Relaxed surfaces of BaHgZn3Te5 (P213)

Miller indices refer to the conventional cell with roughly a = 10.7 Å. A slab's termination, or an adsorbate's site, needn't be the most stable one. Unless it was free, the lattice is the bulk crystal's, which may come from another functional.

A (110) slab (8 Ba, 8 Hg, 40 Te and 24 Zn atoms), relaxed in r2SCAN+rVV10:
80
Lattice="10.7552 0 0 0 15.2102 0 0 0 30.6293" pbc="T T F"
Te 8.445 4.31 8.006
Te 7.308 0.081 8.278
Te 4.864 7.22 8.266
Zn 6.709 2.599 8.604
Te 6.081 11.389 8.565
Zn 4.267 9.64 8.956
Zn 3.639 5.269 9.383
Hg 7.463 6.499 9.381
Te 9.068 8.784 9.386
Ba 1.18 13.348 9.371
Zn 5.584 13.778 9.405
Te 4.404 2.866 9.695
Te 0.648 1.376 10.04
Te 2.056 10.136 10.217
Hg 8.895 0.184 10.648
Zn 7.665 10.591 10.621
Te 1.419 5.823 10.722
Zn 0.209 8.219 11.064
Ba 9.431 3.9 11.249
Te 3.873 14.193 11.327
Te 9.377 12.586 11.415
Ba 4.005 7.745 11.837
Zn 5.561 3.344 12.073
Te 6.696 5.747 12.233
Zn 1.869 0.882 12.281
Hg 3.568 11.516 12.292
Te 7.454 1.505 12.771
Te 6.077 10.179 12.789
Ba 6.62 13.509 13.343
Te 3.424 2.661 13.504
Hg 1.817 4.974 13.468
Te 10.04 8.549 13.48
Zn 10.456 12.816 13.856
Zn 8.534 6.455 14.062
Te 0.617 0 14.38
Te 1.856 11.4 14.535
Zn 9.404 1.73 14.591
Te 10.07 4.351 14.701
Te 3.206 7.03 14.97
Zn 1.258 8.862 15.172
Zn 6.636 10.151 15.457
Te 8.584 11.982 15.66
Te 4.692 14.662 15.928
Zn 4.026 2.073 16.038
Te 7.233 7.612 16.095
Te 5.994 3.803 16.249
Zn 3.156 12.557 16.568
Zn 5.078 6.197 16.774
Te 8.802 1.142 17.125
Te 4.662 10.463 17.149
Hg 7.194 14.039 17.161
Ba 1.243 5.504 17.286
Te 0.7 8.834 17.84
Te 2.076 2.297 17.858
Zn 7.247 2.921 18.349
Hg 8.945 7.497 18.337
Te 1.318 13.266 18.396
Zn 0.183 0.458 18.556
Ba 9.383 11.268 18.792
Te 4 6.427 19.214
Te 9.25 4.819 19.303
Ba 4.054 15.113 19.38
Zn 5.586 10.794 19.566
Te 6.796 13.19 19.908
Hg 3.518 3.619 19.981
Zn 2.287 8.421 20.008
Te 7.433 8.877 20.412
Te 6.025 2.426 20.589
Te 9.781 0.937 20.934
Zn 0.207 5.234 21.225
Te 3.69 10.229 21.243
Hg 2.085 12.514 21.248
Zn 9.016 13.743 21.246
Ba 6.558 5.665 21.258
Zn 9.645 9.373 21.674
Zn 1.331 1.204 22.025
Te 0.704 7.623 22.064
Te 1.93 3.722 22.351
Te 10.242 11.793 22.364
Te 3.067 14.703 22.624

A (210) slab (12 Ba, 12 Hg, 60 Te and 36 Zn atoms), relaxed in r2SCAN+rVV10:
120
Lattice="10.7552 0 0 0 24.0494 0 0 0 30.8405" pbc="T T F"
Te 9.199 16.924 8.033
Te 5.353 23.419 8.008
Hg 9.957 19.459 8.093
Te 0.719 21.643 8.057
Te 4.875 3.564 8.301
Zn 3.751 1.213 8.665
Te 3.365 11.28 9.092
Te 9.009 4.657 9.527
Zn 4.263 5.786 9.474
Te 6.016 7.62 9.605
Ba 9.001 23.533 9.698
Te 1.338 1.363 9.859
Ba 6.284 17.414 9.885
Hg 7.051 2.83 9.993
Te 2.211 15.504 10.238
Zn 10.604 16.739 10.245
Zn 1.513 20.657 10.258
Te 7.357 11.317 10.39
Te 7.446 20.591 10.414
Zn 5.616 22.562 10.414
Zn 5.062 9.941 10.556
Te 1.935 5.825 10.651
Ba 1.268 9.243 10.744
Zn 0.194 3.652 10.938
Zn 2.596 12.945 10.891
Zn 7.643 6.255 11.202
Zn 6.797 13.506 11.532
Te 3.436 21.737 11.624
Ba 3.688 3.045 11.711
Te 0.534 18.823 11.736
Te 6.484 0.803 11.777
Te 8.459 15.502 11.783
Zn 9.216 20.36 12.337
Hg 1.751 23.91 12.31
Te 9.396 7.762 12.596
Te 0.638 12.027 12.624
Zn 3.139 16.038 12.608
Hg 8.766 10.568 12.659
Te 4.565 13.715 12.784
Te 4.826 18.074 12.886
Hg 3.513 6.525 12.994
Te 3.881 9.325 13.006
Te 6.034 5.006 13.093
Te 10.008 22.875 13.146
Zn 8.573 1.062 13.432
Te 10.076 3.221 13.376
Zn 4.086 20.474 13.853
Hg 7.243 16.914 13.963
Te 3.149 1.298 14.428
Zn 1.967 10.636 14.41
Te 1.311 16.032 14.609
Te 6.036 22.002 14.642
Ba 6.498 7.993 14.706
Ba 9.459 13.911 14.678
Te 8.74 19.179 14.667
Zn 10.468 7.171 14.969
Te 1.891 5.615 15.141
Zn 1.23 3.014 15.19
Te 7.514 11.155 15.195
Zn 5.59 13.038 15.178
Te 2.137 20.11 15.645
Te 7.269 1.6 15.699
Zn 6.607 4.201 15.65
Zn 0.212 18.227 15.663
Zn 5.091 0.044 15.872
Ba 1.12 23.271 16.135
Te 0.659 9.262 16.199
Te 3.363 12.085 16.173
Te 6.689 15.232 16.232
Ba 4.082 17.353 16.162
Te 8.527 5.916 16.412
Zn 7.345 20.628 16.43
Hg 1.865 14.35 16.878
Zn 9.464 10.79 16.988
Zn 3.195 6.153 17.409
Te 4.699 3.994 17.464
Te 0.657 2.208 17.747
Te 4.63 8.389 17.695
Hg 8.89 0.69 17.847
Te 9.259 21.939 17.834
Te 10.204 13.191 17.954
Te 9.943 17.549 18.057
Zn 8.517 15.226 18.233
Te 6.015 19.237 18.216
Hg 3.389 20.696 18.182
Te 4.018 23.503 18.244
Hg 7.129 7.354 18.531
Zn 3.838 10.904 18.503
Ba 9.066 4.17 19.13
Te 1.106 6.412 19.063
Te 5.912 12.441 19.104
Te 3.082 15.762 19.057
Te 8.813 9.528 19.217
Zn 1.42 17.759 19.309
Zn 2.265 0.96 19.638
Zn 5.571 3.562 19.903
Zn 7.974 18.319 19.95
Ba 6.646 22.022 20.096
Te 7.313 1.39 20.189
Zn 10.439 21.323 20.285
Zn 0.239 8.702 20.426
Te 2.068 10.673 20.426
Te 1.979 19.948 20.45
Zn 6.89 10.608 20.583
Zn 5.226 14.525 20.596
Te 7.588 15.76 20.602
Hg 1.673 4.384 20.848
Te 6.715 5.852 20.981
Ba 0.907 13.85 20.955
Ba 3.624 7.731 21.142
Te 0.638 23.644 21.236
Te 3.631 2.558 21.314
Zn 9.641 1.429 21.366
Te 8.743 19.984 21.748
Zn 9.129 6.002 22.175
Te 10.252 3.651 22.54
Hg 4.58 11.805 22.748
Te 10.731 7.845 22.832
Te 6.097 9.621 22.784
Te 3.822 14.34 22.808

A (201) slab (12 Ba, 12 Hg, 60 Te and 36 Zn atoms), relaxed in r2SCAN+rVV10:
120
Lattice="10.7552 0 0 0 24.0494 0 0 0 30.0596" pbc="T T F"
Te 0.716 19.529 7.773
Te 5.791 14.26 8.096
Ba 1.469 16.089 8.204
Ba 9.444 22.338 8.323
Te 6.84 0.427 8.469
Te 10.361 3.262 8.807
Te 2.01 6.39 8.834
Zn 4.346 12.37 8.902
Zn 10.265 5.849 9.234
Te 4.767 9.822 9.189
Hg 9.458 18.607 9.421
Te 9.01 11.83 9.648
Te 8.231 7.296 9.732
Te 3.904 17.596 9.753
Zn 8.542 1.78 9.909
Te 2.046 13.25 9.986
Zn 7.386 13.836 10.085
Zn 2.093 19.434 10.121
Zn 1.609 4.236 10.299
Te 3.421 2.332 10.384
Te 9.501 15.996 10.368
Te 7.55 20.493 10.419
Te 3.656 21.704 10.395
Zn 6.102 22.946 10.367
Hg 2.098 23.945 10.446
Zn 3.141 8.097 10.476
Hg 7.152 10.082 10.678
Zn 6.654 5.669 10.835
Te 10.156 23.794 11.238
Zn 0.159 11.855 11.433
Hg 3.537 15.313 11.411
Te 7.249 3.279 11.683
Ba 6.624 17.457 11.752
Te 1.251 9.416 11.919
Te 4.478 6.341 11.969
Zn 9.548 21.254 12.008
Ba 3.905 11.45 12.266
Te 0.736 19.545 12.335
Te 5.996 14.157 12.422
Zn 4.996 2.164 12.483
Zn 10.505 17.096 12.645
Te 0.65 5.159 12.814
Te 5.889 23.731 12.943
Ba 9.288 7.823 13.077
Zn 3.935 21.874 13.067
Ba 1.259 1.873 13.21
Te 6.652 9.898 13.513
Te 10.029 12.966 13.613
Te 1.878 15.916 13.659
Hg 8.939 4.074 13.829
Te 4.698 19.45 13.874
Zn 5.618 7.475 14.026
Te 8.556 16.902 14.538
Te 8.825 21.443 14.525
Hg 1.76 9.566 14.735
Te 2.062 22.884 14.666
Te 3.999 3.184 14.757
Zn 8.574 11.212 14.899
Zn 6.609 15.065 14.904
Zn 2.187 5.196 14.994
Zn 7.564 23.663 15.066
Zn 1.231 13.794 15.155
Zn 3.197 17.647 15.161
Te 9.376 1.626 15.303
Hg 7.138 19.293 15.325
Te 7.439 5.975 15.394
Te 3.447 7.416 15.535
Te 3.178 11.957 15.521
Zn 0.24 21.384 16.033
Hg 3.561 0.735 16.23
Te 10.076 9.409 16.186
Te 7.256 12.943 16.4
Te 4.651 15.893 16.446
Te 1.274 18.961 16.546
Ba 6.636 2.937 16.85
Zn 9.313 6.985 16.993
Ba 3.911 21.037 16.983
Te 0.511 5.128 17.117
Te 6.027 23.7 17.245
Zn 5.128 11.764 17.415
Zn 10.373 2.646 17.576
Te 0.618 14.702 17.637
Te 6.113 9.315 17.725
Ba 9.283 17.41 17.794
Zn 4.17 7.605 18.052
Te 6.628 19.444 18.141
Te 9.856 22.518 18.091
Ba 1.247 11.402 18.308
Te 1.872 1.531 18.376
Hg 8.914 13.546 18.649
Zn 5.537 17.005 18.627
Te 4.778 5.065 18.822
Zn 1.276 23.191 19.224
Hg 1.774 18.777 19.382
Hg 7.475 4.914 19.614
Te 2.173 8.366 19.641
Zn 8.519 20.763 19.583
Te 8.798 2.478 19.676
Zn 0.724 5.914 19.693
Te 9.033 7.156 19.665
Te 4.123 12.863 19.692
Zn 6.986 0.574 19.761
Zn 7.47 9.425 19.939
Zn 2.008 15.024 19.975
Te 7.424 15.61 20.074
Zn 3.164 3.029 20.151
Te 9.282 11.263 20.307
Te 2.853 21.563 20.327
Te 3.633 17.029 20.412
Hg 4.08 10.252 20.639
Zn 4.887 23.01 20.825
Te 10.145 19.037 20.871
Zn 9.724 16.489 21.158
Te 7.388 22.469 21.225
Te 4.983 1.548 21.253
Te 1.463 4.383 21.591
Ba 4.066 6.522 21.737
Ba 6.847 12.771 21.855
Te 0.414 14.6 21.964
Te 6.094 9.331 22.286

A (111) slab (8 Ba, 8 Hg, 40 Te and 24 Zn atoms), relaxed in r2SCAN+rVV10 with the first 32 atoms held:
80
Lattice="15.2102 0 0 7.6051 13.1724 0 0 0 27.7042" pbc="T T F"
Te 14.089 5.038 11.701
Te 19.013 9.682 11.701
Te 12.529 11.624 11.701
Zn 4.386 1.053 11.833
Zn 12.105 3.272 11.833
Zn 6.324 8.847 11.833
Te 12.758 0.818 12.713
Te 1.934 1.714 12.713
Hg 7.605 4.391 12.71
Te 8.123 10.64 12.713
Ba 9.461 1.071 13.554
Te 6.211 2.026 13.595
Ba 3.803 4.443 13.554
Te 10.35 4.366 13.595
Te 6.254 6.781 13.595
Ba 9.552 7.658 13.554
Zn 14.627 6.029 14.11
Zn 17.885 9.652 14.11
Zn 13.118 10.663 14.11
Te 17.079 7.08 14.44
Te 12.802 8.015 14.44
Te 15.75 11.251 14.44
Zn 16.337 2.26 15.249
Zn 8.999 11.066 15.249
Zn 20.294 13.018 15.249
Te 14.262 3.843 15.514
Te 19.961 10.429 15.514
Te 11.408 12.072 15.514
Te 0 0 16.08
Zn 5.894 2.597 16.202
Zn 10.014 3.806 16.202
Zn 6.907 6.769 16.202
Te 15.652 2.608 8.22
Te 9.643 11.486 8.22
Te 20.336 12.251 8.22
Zn 2.379 0.912 8.423
Zn 13.231 1.605 8.423
Zn 7.205 10.656 8.423
Te 4.746 1.56 9.225
Te 11.486 3.33 9.225
Te 6.583 8.282 9.225
Zn 9.21 2.303 9.761
Zn 4.995 4.045 9.761
Te 7.605 4.391 9.791
Zn 8.611 6.824 9.761
Te 18.324 5.702 10.216
Te 10.986 7.625 10.216
Te 16.32 13.018 10.216
Te 15.21 8.782 10.618
Ba 0 0 10.661
Hg 16.437 3.72 10.774
Hg 10.214 10.25 10.774
Hg 18.98 12.374 10.774
Zn 13.235 7.544 11.764
Zn 17.269 7.69 11.764
Zn 15.126 11.111 11.764
Te 10.876 1.267 16.637
Te 3.264 3.121 16.637
Te 8.675 8.785 16.637
Ba 15.21 8.782 16.926
Te 7.605 4.391 16.992
Hg 18.018 5.898 17.355
Hg 11.309 7.791 17.355
Hg 16.303 12.655 17.355
Te 6.363 0.726 18.039
Zn 13.964 4.417 18.032
Te 11.4 5.147 18.039
Te 5.053 7.299 18.039
Zn 19.614 9.884 18.032
Zn 12.053 12.044 18.032
Hg 0 0 18.966
Te 15.755 6.145 18.99
Te 12.655 9.628 18.99
Te 17.221 10.571 18.99
Ba 11.486 0.141 19.786
Ba 1.985 3.155 19.786
Ba 9.345 9.876 19.786
Te 13.973 2.418 19.869
Te 21.34 10.892 19.869
Te 10.318 13.035 19.869

A (211) slab (12 Ba, 12 Hg, 60 Te and 36 Zn atoms), relaxed in r2SCAN+rVV10 with the first 46 atoms held:
120
Lattice="15.2102 0 0 0 18.6286 0 0 0 29.1165" pbc="T T F"
Hg 1.197 1.064 12.081
Te 6.657 5.822 12.224
Zn 4.386 16.837 12.215
Te 9.473 9.231 12.291
Te 3.285 3.022 12.435
Zn 13.499 4.418 12.458
Te 5.197 10.113 12.602
Zn 10.28 11.767 12.837
Zn 2.409 5.558 12.861
Zn 12.105 0.301 12.955
Te 10.868 4.749 13.045
Te 12.758 16.322 12.966
Zn 5.513 12.72 13.174
Te 1.934 17.168 13.265
Te 14.089 2.01 13.419
Te 8.145 13.164 13.681
Zn 14.512 8.351 13.849
Ba 9.461 16.281 13.843
Te 0 5.822 13.867
Hg 7.605 1.064 14.154
Te 6.211 17.168 14.2
Hg 10.211 7.273 14.276
Te 12.356 12.032 14.42
Zn 1.394 12.72 14.382
Zn 6.324 5.558 14.813
Te 1.057 10.113 14.942
Te 10.35 0.745 14.98
Ba 3.803 0.832 14.967
Te 3.803 6.389 14.967
Hg 3.803 9.228 14.967
Ba 7.605 10.072 15.02
Te 3.803 13.581 14.967
Zn 12.689 14.561 15.033
Te 12.529 8.22 15.615
Te 6.254 3.022 15.785
Zn 1.127 16.837 15.838
Te 0 14.429 15.868
Zn 14.627 2.142 16.02
Ba 9.552 3.862 16.039
Te 8.123 6.954 16.24
Hg 8.802 13.483 16.472
Zn 11.991 10.628 16.606
Te 14.262 18.241 16.615
Te 1.868 3.022 16.682
Te 10.89 15.441 16.826
Zn 5.894 16.837 16.849
Te 1.974 15.583 7.662
Te 12.747 16.24 8.173
Te 5.045 3.698 8.313
Te 3.336 10.734 8.395
Hg 3.132 13.399 8.706
Te 9.223 4.553 8.805
Zn 6.794 5.466 8.934
Zn 2.664 17.659 8.949
Te 7.187 8.147 8.951
Te 7.548 12.19 8.991
Zn 5.72 10.289 9.097
Te 0.504 0.631 9.329
Zn 13.091 18.483 9.263
Ba 1.878 3.826 9.393
Te 13.702 4.76 9.815
Te 4.848 18.281 10.069
Ba 11.062 6.924 10.211
Zn 7.001 14.357 10.323
Zn 9.386 11.224 10.38
Te 8.681 16.342 10.416
Zn 5.057 2.271 10.471
Hg 0.137 6.859 10.497
Te 11.549 12.59 10.542
Hg 11.39 15.584 10.479
Ba 0.013 15.94 10.51
Zn 9.08 0.263 10.555
Te 11.434 1.294 10.592
Te 2.888 6.864 10.596
Zn 8.768 4.398 11.344
Te 4.649 14.35 11.266
Te 7.527 2.058 11.545
Zn 6.945 8.305 11.547
Te 13.679 9.076 11.457
Ba 1.936 9.989 11.478
Te 0.599 13.009 11.884
Zn 13.61 11.685 11.984
Te 12.83 3.877 16.659
Zn 2.536 5.545 17.067
Zn 10.219 18.148 17.349
Te 5.067 10.119 17.395
Zn 4.151 12.659 17.36
Zn 12.968 6.396 17.461
Te 3.26 17.213 17.474
Te 9.571 10.991 17.607
Te 6.319 14.28 17.653
Te 0.428 6.882 18.073
Zn 6.818 1.866 18.189
Te 7.739 18.072 18.227
Ba 1.655 10.212 18.371
Hg 15.08 13.637 18.588
Te 13.595 11.138 18.679
Hg 2.569 1.218 18.772
Zn 8.877 6.391 18.847
Te 4.324 5.94 19
Zn 13.934 18.157 19.2
Hg 11.346 3.224 19.278
Ba 14.891 3.733 19.298
Te 2.638 13.23 19.426
Te 8.296 3.854 19.462
Te 11.433 0.474 19.557
Zn 5.684 3.933 19.647
Te 11.495 6.077 19.622
Zn 5.195 8.458 19.594
Ba 11.356 13.425 19.592
Zn 7.339 13.615 19.786
Zn 8.491 10.404 19.941
Te 4.964 1.576 20.144
Te 13.86 15.636 20.24
Hg 1.987 7.262 20.349
Ba 1.903 16.368 20.441
Te 7.673 8.075 20.473
Te 0.517 0.809 20.718
Te 3.402 9.277 21.369
Te 8.488 12.427 21.577

A (100) slab (4 Ba, 4 Hg, 20 Te and 12 Zn atoms), relaxed in r2SCAN+rVV10 with the first 16 atoms held:
40
Lattice="10.7552 0 0 0 10.7552 0 0 0 26.239" pbc="T T F"
Zn 0.304 4.087 11.466
Te 5.998 6.73 11.466
Hg 7.22 1.842 11.739
Te 1.896 8.859 11.685
Te 8.64 10.135 12.229
Zn 3.262 0.304 12.291
Ba 4.065 4.065 12.269
Te 10.085 6.048 12.911
Te 1.352 2.115 12.961
Zn 6.668 8.639 13.278
Zn 1.29 7.493 13.885
Te 6.73 3.262 14.201
Te 4.707 10.085 14.252
Ba 9.443 1.312 14.894
Zn 8.639 5.074 14.872
Te 3.262 5.998 14.933
Te 0.732 0.471 8.442
Te 9.575 7.542 8.749
Hg 3.451 8.271 8.763
Zn 10.658 2.785 9.032
Zn 2.534 2.045 9.403
Te 1.894 4.572 9.382
Ba 6.744 9.191 9.384
Te 8.519 3.658 10.026
Te 4.776 1.148 10.316
Zn 10.582 9.377 10.261
Zn 8.494 6.298 10.742
Hg 1.768 3.599 15.414
Te 7.125 7.107 15.5
Zn 5.709 1.363 15.863
Te 0.602 9.112 15.911
Zn 3.159 9.234 16.211
Te 10.11 4.098 16.799
Zn 4.993 6.372 16.91
Te 3.535 2.173 17.129
Hg 7.296 9.25 17.112
Te 7.517 1.021 17.759
Ba 1.599 6.443 17.91
Te 4.365 8.489 18.356
Te 4.539 4.349 18.507

A (221) slab (12 Ba, 12 Hg, 60 Te and 36 Zn atoms), relaxed in r2SCAN+rVV10 with the first 57 atoms held:
120
Lattice="15.2102 0 0 7.6051 22.8152 0 0 0 28.8028" pbc="T T F"
Zn 13.499 18.637 12.109
Te 10.868 19.246 12.398
Te 15.21 20.596 12.448
Te 4.924 0.747 12.491
Te 12.802 10.694 12.524
Zn 8.999 13.851 12.472
Te 11.408 14.891 12.453
Te 1.934 4.162 12.577
Ba 3.803 7.017 12.643
Te 10.35 6.953 12.704
Zn 14.627 8.694 12.746
Te 7.605 16.104 12.698
Te 12.758 3.299 12.821
Te 17.079 9.795 12.778
Te 4.751 13.31 12.9
Te 18.495 17.483 12.896
Te 19.013 21.694 13.02
Te 6.211 4.702 13.34
Zn 21.534 20.927 13.374
Ba 9.461 3.772 13.561
Te 0.518 0.076 13.733
Hg 16.407 15.68 13.737
Te 14.089 17.225 14.284
Te 8.663 12.045 14.434
Ba 15.21 12.057 14.521
Zn 6.907 9.976 14.558
Te 14.262 6.973 14.692
Zn 16.337 5.378 14.868
Zn 12.105 15.562 14.891
Hg 11.408 11.337 14.966
Zn 5.513 0.478 15.07
Te 8.145 1.133 15.228
Zn 17.885 22.321 15.345
Zn 10.014 7.124 15.365
Hg 7.605 16.877 15.43
Ba 9.552 20.25 15.353
Zn 12.689 3.054 15.525
Hg 17.816 9.342 15.53
Zn 19.596 13.426 15.495
Te 21.465 19.417 15.631
Zn 5.894 5.961 15.694
Te 3.803 2.216 16.038
Te 3.263 6.57 15.983
Te 7.605 7.921 16.033
Zn 1.394 1.176 16.057
Te 4.924 10.888 16.076
Te 12.802 20.835 16.109
Te 17.144 14.302 16.162
Ba 19.013 17.157 16.228
Te 15.21 3.429 16.283
Te 10.35 17.093 16.289
Zn 14.627 18.834 16.331
Te 12.758 13.44 16.406
Te 17.079 19.935 16.363
Te 12.356 0.635 16.485
Te 10.89 4.808 16.481
Te 11.408 9.019 16.605
Te 15.705 3.828 8.056
Zn 13.283 2.927 8.451
Zn 2.433 2.257 8.686
Te 12.758 0.41 8.915
Te 11.545 4.769 8.859
Te 7.594 6.176 9.04
Zn 5.085 5.47 9.11
Te 3.354 7.276 9.229
Te 9.635 22.457 9.161
Te 4.823 2.923 9.29
Zn 9.101 4.176 9.43
Zn 22.406 21.758 9.562
Hg 16.404 5.825 10.171
Te 8.893 1.78 10.445
Te 14.088 7.348 10.565
Ba 15.232 2.006 11.049
Te 21.757 19.683 10.983
Zn 12.334 5.581 11.329
Hg 11.489 1.221 11.365
Te 15.763 13.961 11.547
Zn 7.258 0.234 11.619
Ba 9.526 9.956 11.698
Zn 8.588 18.359 11.69
Hg 7.511 6.797 11.848
Zn 4.367 3.292 11.92
Hg 10.219 22.012 11.91
Te 6.3 9.38 12.042
Zn 13.285 13.179 12.004
Zn 17.685 12.269 12.214
Zn 17.563 19.769 12.331
Zn 20.259 15.755 12.38
Zn 13.951 8.3 16.915
Te 6.29 14.786 16.889
Ba 9.587 13.789 17.226
Te 15.777 10.214 17.306
Hg 8.665 3.114 17.427
Te 6.425 4.664 17.963
Te 8.683 22.153 18.019
Te 14.194 16.851 18.09
Zn 16.572 15.958 18.227
Zn 21.912 20.33 18.226
Ba 15.24 22.333 18.308
Zn 4.494 2.925 18.465
Hg 11.5 21.55 18.617
Zn 9.915 17.93 18.76
Ba 17.195 7.58 18.937
Zn 5.733 16.435 18.878
Hg 15.196 4.307 19.032
Zn 11.952 0.864 19.065
Te 13.959 6.877 19.225
Hg 17.842 19.754 19.281
Te 7.505 18.086 19.645
Te 18.511 16.789 19.701
Te 9.596 1.828 19.786
Ba 11.43 4.671 19.805
Zn 13.924 18.739 19.827
Te 2.714 4.409 19.903
Te 20.123 21.192 19.868
Te 5.023 0.84 20.066
Te 11.429 19.201 20.328
Te 13.709 2.348 20.501
Ba 1.726 1.351 20.69
Te 15.67 20.131 20.941

A (221) slab (20 Ba, 20 Hg, 100 Te and 60 Zn atoms), relaxed in r2SCAN+rVV10 with the first 57 atoms held:
200
Lattice="15.2102 0 0 7.6051 22.8152 0 0 0 35.973" pbc="T T F"
Zn 5.894 5.961 15.694
Te 3.803 2.216 16.038
Te 3.263 6.57 15.983
Te 7.605 7.921 16.033
Zn 1.394 1.176 16.057
Te 4.924 10.888 16.076
Te 12.802 20.835 16.109
Te 17.144 14.302 16.162
Ba 19.013 17.157 16.228
Te 15.21 3.429 16.283
Te 10.35 17.093 16.289
Zn 14.627 18.834 16.331
Te 12.758 13.44 16.406
Te 17.079 19.935 16.363
Te 12.356 0.635 16.485
Te 10.89 4.808 16.481
Te 11.408 9.019 16.605
Te 6.211 14.842 16.925
Zn 13.929 8.251 16.959
Ba 9.461 13.912 17.146
Hg 8.802 3.005 17.322
Te 15.728 10.216 17.318
Te 6.484 4.55 17.869
Te 8.663 22.185 18.019
Zn 6.907 20.116 18.143
Ba 15.21 22.197 18.106
Te 14.262 17.113 18.277
Zn 4.5 2.887 18.476
Zn 16.337 15.518 18.453
Hg 11.408 21.477 18.551
Zn 5.513 10.618 18.655
Te 8.145 11.273 18.813
Ba 17.157 7.575 18.938
Zn 10.28 9.645 18.93
Zn 10.014 17.264 18.95
Hg 15.21 4.202 19.015
Zn 11.991 0.751 19.08
Zn 12.689 13.194 19.111
Hg 17.816 19.482 19.115
Te 13.859 6.742 19.216
Zn 5.894 16.101 19.279
Zn 16.604 11.316 19.642
Te 19.013 12.356 19.623
Te 18.473 16.71 19.568
Te 7.605 18.061 19.619
Te 9.539 1.627 19.747
Te 5.197 8.159 19.694
Te 20.134 21.028 19.661
Ba 11.408 4.482 19.813
Te 2.745 4.418 19.874
Zn 7.021 6.159 19.916
Te 9.473 7.26 19.949
Te 15.21 13.569 19.868
Te 5.153 0.764 19.991
Te 12.356 10.775 20.07
Te 10.89 14.948 20.066
Te 11.408 19.159 20.19
Te 15.668 3.877 8.031
Zn 13.259 2.981 8.488
Zn 2.385 2.301 8.685
Te 11.477 4.793 8.858
Te 12.726 0.484 8.986
Te 7.599 6.134 8.996
Zn 5.077 5.458 9.079
Te 3.394 7.322 9.124
Te 9.57 22.53 9.143
Te 4.779 2.927 9.32
Zn 9.064 4.11 9.519
Zn 22.365 21.806 9.642
Hg 16.396 5.928 10.012
Te 14.072 7.41 10.499
Te 8.75 1.756 10.589
Te 21.75 19.723 11.039
Ba 15.23 2.086 11.101
Hg 11.42 1.43 11.342
Zn 12.297 5.661 11.27
Ba 9.545 10.052 11.519
Te 15.682 13.995 11.591
Hg 7.516 6.819 11.757
Zn 4.344 3.31 11.945
Te 6.305 9.421 11.923
Zn 8.573 18.463 11.908
Hg 10.184 22.047 11.871
Zn 13.239 13.197 12.072
Te 10.961 19.356 12.076
Zn 17.629 12.422 12.236
Te 15.207 20.543 12.223
Zn 7.426 0.322 12.379
Te 11.535 15.087 12.36
Te 1.958 4.336 12.503
Ba 3.834 7.16 12.527
Te 12.756 10.704 12.523
Te 4.862 0.788 12.563
Te 7.623 16.139 12.642
Te 10.322 7.011 12.658
Zn 14.688 8.631 12.69
Zn 20.241 15.795 12.676
Te 18.327 17.484 12.665
Te 12.752 3.46 12.837
Te 17.094 9.915 12.772
Te 4.769 13.257 12.856
Zn 9.276 14.145 13.035
Te 19.005 21.824 13.014
Te 6.196 4.766 13.287
Zn 21.453 20.994 13.392
Ba 9.43 3.786 13.478
Zn 13.201 19.544 13.517
Zn 17.363 19.859 13.508
Te 0.509 0.066 13.712
Hg 16.487 15.688 13.764
Te 8.692 12.003 14.273
Te 14.119 17.229 14.322
Zn 6.705 9.76 14.457
Ba 15.167 11.991 14.641
Te 14.3 7.004 14.681
Zn 16.358 5.363 14.857
Hg 11.373 11.31 15.024
Zn 12.168 15.608 14.969
Zn 5.411 0.48 15.101
Te 8.095 1.083 15.09
Zn 10.018 7.135 15.341
Ba 9.57 20.269 15.296
Zn 17.919 22.432 15.335
Zn 19.593 13.387 15.526
Hg 7.602 16.897 15.524
Zn 12.693 3.067 15.558
Hg 17.828 9.312 15.58
Te 21.472 19.419 15.583
Te 13.797 2.163 20.485
Zn 13.927 18.382 20.561
Ba 1.826 1.248 20.845
Hg 8.771 13.142 20.911
Te 15.735 20.318 20.869
Te 6.474 14.697 21.413
Te 16.292 9.526 21.605
Te 6.589 4.402 21.775
Zn 14.397 7.503 21.812
Ba 7.587 9.466 21.82
Zn 4.647 12.857 22.046
Zn 8.686 2.899 22.092
Hg 3.885 8.699 22.23
Zn 20.76 20.71 22.325
Te 8.123 21.411 22.489
Zn 2.529 4.715 22.608
Hg 15.246 14.427 22.594
Ba 17.269 17.72 22.62
Zn 10.211 19.781 22.572
Zn 11.972 10.789 22.667
Zn 5.07 0.523 22.769
Hg 10.245 6.906 22.751
Te 13.937 16.955 22.854
Zn 13.522 3.324 22.968
Te 10.856 4.068 23.127
Te 15.214 5.353 23.076
Te 19.007 22.488 23.068
Zn 16.618 21.492 23.247
Te 9.582 11.833 23.34
Ba 11.46 14.75 23.325
Te 7.601 0.895 23.413
Te 20.495 18.278 23.402
Te 12.55 8.386 23.462
Te 17.943 14.386 23.52
Zn 7.122 16.302 23.477
Te 12.384 20.875 23.538
Te 3.284 2.291 23.684
Te 5.116 10.894 23.658
Te 9.5 17.432 23.68
Te 3.813 6.545 23.982
Te 13.877 12.305 24.021
Zn 6.346 5.717 24.054
Ba 17.095 11.143 24.423
Te 8.169 7.604 24.546
Hg 1.064 0.542 24.641
Te 14.033 2.095 25.204
Te 16.311 19.675 25.212
Te 6.639 14.343 25.266
Zn 9.021 13.473 25.383
Zn 14.346 17.79 25.444
Zn 12.075 0.345 25.531
Ba 7.69 19.747 25.606
Zn 17.543 15.357 25.914
Hg 19.099 18.979 25.875
Zn 13.388 13.936 26.001
Ba 9.64 5.004 26.139
Zn 11.997 21.122 26.133
Hg 7.623 1.732 26.193
Te 6.398 4.296 26.356
Hg 10.298 17.175 26.67
Te 15.146 15.577 26.843
Te 10.964 14.272 26.861
Te 10.341 1.82 27.021
Ba 3.877 2.121 27.002
Zn 6.353 16.171 27.043
Te 9.675 22.1 26.962
Te 12.561 18.703 27.067
Te 20.24 21.155 27.2
Te 19.047 16.631 27.518
Te 13.749 22.587 27.613
Ba 16.965 21.602 27.932
Te 8.062 17.558 28.236
